Relaxed crystal structures

CaFe2O4 (R-3m), relaxed in r2SCAN:
{"group": "R-3m", "cell": {"a": 3.409, "c": 25.748}, "sites": [["Ca", "3a", 0, 0, 0], ["Fe", "6c", 0, 0, 0.2162], ["O", "6c", 0, 0, 0.1313], ["O", "6c", 0, 0, 0.2858]]}

Ca5Fe6O14 (Cmc21), relaxed in r2SCAN:
{"group": "Cmc2_1", "cell": {"a": 11.651, "b": 11.353, "c": 10.423}, "sites": [["Ca", "4a", 0, 0.97, 0.25], ["Ca", "8b", 0.1577, 0.4017, 0.2498], ["Ca", "8b", 0.1428, 0.6856, 0.2987], ["Fe", "8b", 0.2428, 0.0973, 0.0216], ["Fe", "8b", 0.145, 0.8581, 0.9874], ["Fe", "4a", 0, 0.1983, 0.059], ["Fe", "4a", 0, 0.5026, 0.0336], ["O", "4a", 0, 0.8961, 0.932], ["O", "8b", 0.1625, 0.8523, 0.1633], ["O", "8b", 0.2396, 0.972, 0.9025], ["O", "8b", 0.2126, 0.7223, 0.9124], ["O", "4a", 0, 0.3545, 0.1169], ["O", "4a", 0, 0.2007, 0.8811], ["O", "4a", 0, 0.4874, 0.8587], ["O", "8b", 0.1238, 0.1228, 0.1325], ["O", "8b", 0.1274, 0.5671, 0.119]]}

Ca3FeO5 (P63/mmc), relaxed in r2SCAN:
{"group": "P6_3/mmc", "cell": {"a": 3.432, "c": 22.637}, "sites": [["Ca", "2a", 0, 0, 0], ["Ca", "4f", "2/3", "1/3", 0.1218], ["Fe", "2b", 0, 0, 0.25], ["O", "4f", "1/3", "2/3", 0.0606], ["O", "4e", 0, 0, 0.1725], ["O", "2d", "2/3", "1/3", 0.25]]}

Ca2YFeO5 (P63/mmc), relaxed in r2SCAN:
{"group": "P6_3/mmc", "cell": {"a": 3.544, "c": 22.301}, "sites": [["Y", "2a", 0, 0, 0], ["Ca", "4f", "2/3", "1/3", 0.1331], ["Fe", "2b", 0, 0, 0.25], ["O", "4f", "1/3", "2/3", 0.0498], ["O", "4e", 0, 0, 0.1646], ["O", "2d", "2/3", "1/3", 0.25]]}

Ca5Fe6O14 (Cm), relaxed in r2SCAN:
{"group": "Cm", "cell": {"a": 11.175, "b": 11.811, "c": 6.199, "beta": 122.78}, "sites": [["Ca", "2a", 0.175, 0, 0.5], ["Ca", "4b", 0.7556, 0.1567, 0.508], ["Ca", "4b", 0.5035, 0.1428, 0.6294], ["Fe", "4b", 0.9207, 0.2335, 0.0679], ["Fe", "4b", 0.1673, 0.1438, 0.9924], ["Fe", "2a", 0.821, 0, 0.1009], ["Fe", "2a", 0.5095, 0, 0.1088], ["O", "2a", 0.1753, 0, 0.8847], ["O", "4b", 0.2532, 0.1642, 0.3411], ["O", "4b", 0.9792, 0.2022, 0.8402], ["O", "4b", 0.2237, 0.247, 0.8267], ["O", "2a", 0.7065, 0, 0.2382], ["O", "2a", 0.7053, 0, 0.7433], ["O", "2a", 0.4222, 0, 0.7619], ["O", "4b", 0.951, 0.1159, 0.2814], ["O", "4b", 0.505, 0.1358, 0.2584]]}

CaFe2O4 (P1), relaxed in r2SCAN:
{"group": "P1", "cell": {"a": 7.866, "b": 8.418, "c": 8.869, "alpha": 110.74, "beta": 100.87, "gamma": 92.54}, "sites": [["Ca", "1a", 0, 0, 0], ["Ca", "1a", 0.0703, 0.4013, 0.0573], ["Ca", "1a", 0.3136, 0.2967, 0.6815], ["Ca", "1a", 0.4607, 0.9347, 0.9942], ["Ca", "1a", 0.5656, 0.0069, 0.3706], ["Ca", "1a", 0.7975, 0.6397, 0.3337], ["Fe", "1a", 0.0995, 0.8538, 0.2846], ["Fe", "1a", 0.1063, 0.5987, 0.7951], ["Fe", "1a", 0.1977, 0.5738, 0.4517], ["Fe", "1a", 0.2357, 0.9246, 0.6885], ["Fe", "1a", 0.413, 0.6165, 0.1356], ["Fe", "1a", 0.4422, 0.3054, 0.2546], ["Fe", "1a", 0.6196, 0.2725, 0.94], ["Fe", "1a", 0.6271, 0.7738, 0.654], ["Fe", "1a", 0.6806, 0.4067, 0.62], ["Fe", "1a", 0.7457, 0.6486, 0.9633], ["Fe", "1a", 0.8743, 0.1111, 0.6774], ["Fe", "1a", 0.8751, 0.2315, 0.3306], ["O", "1a", 0.0899, 0.784, 0.4638], ["O", "1a", 0.1065, 0.1083, 0.7035], ["O", "1a", 0.1525, 0.4725, 0.5954], ["O", "1a", 0.1645, 0.8307, 0.8359], ["O", "1a", 0.2558, 0.5144, 0.9323], ["O", "1a", 0.264, 0.1608, 0.0964], ["O", "1a", 0.3124, 0.8321, 0.2272], ["O", "1a", 0.3193, 0.5122, 0.2797], ["O", "1a", 0.3893, 0.7497, 0.6204], ["O", "1a", 0.4492, 0.0917, 0.8062], ["O", "1a", 0.4639, 0.2733, 0.4705], ["O", "1a", 0.5695, 0.4325, 0.1327], ["O", "1a", 0.592, 0.4276, 0.8237], ["O", "1a", 0.6096, 0.7592, 0.1369], ["O", "1a", 0.6405, 0.1561, 0.2066], ["O", "1a", 0.6865, 0.5673, 0.5255], ["O", "1a", 0.7154, 0.8263, 0.88], ["O", "1a", 0.727, 0.9033, 0.5477], ["O", "1a", 0.8142, 0.2229, 0.5317], ["O", "1a", 0.8422, 0.192, 0.9012], ["O", "1a", 0.8884, 0.5296, 0.8041], ["O", "1a", 0.9452, 0.67, 0.1285], ["O", "1a", 0.9682, 0.4164, 0.2892], ["O", "1a", 0.9988, 0.0448, 0.2737]]}

Ca5Fe6O14 (R-3), relaxed in r2SCAN:
{"group": "R-3", "cell": {"a": 6.155, "c": 31.469}, "sites": [["Ca", "3b", 0, 0, 0.5], ["Ca", "6c", 0, 0, 0.1753], ["Ca", "6c", 0, 0, 0.3234], ["Fe", "18f", 0.2019, 0.3331, 0.075], ["O", "6c", 0, 0, 0.0544], ["O", "18f", 0.4552, 0.9694, 0.0481], ["O", "18f", 0.2918, 0.3207, 0.1294]]}

Ca2Fe6O11 (R-3m), relaxed in r2SCAN:
{"group": "R-3m", "cell": {"a": 6.28, "c": 24.333}, "sites": [["Ca", "6c", 0, 0, 0.3484], ["Fe", "18h", 0.1662, 0.8338, 0.761], ["O", "6c", 0, 0, 0.0695], ["O", "9d", 0.5, 0, 0.5], ["O", "18h", 0.1505, 0.8495, 0.2718]]}

Ca2Fe6O11 (R-3m), relaxed in HSE06:
{"group": "R-3m", "cell": {"a": 6.312, "c": 24.412}, "sites": [["Ca", "6c", 0, 0, 0.3489], ["Fe", "18h", 0.1658, 0.8342, 0.7611], ["O", "6c", 0, 0, 0.0703], ["O", "9d", 0.5, 0, 0.5], ["O", "18h", 0.1501, 0.8499, 0.2718]]}
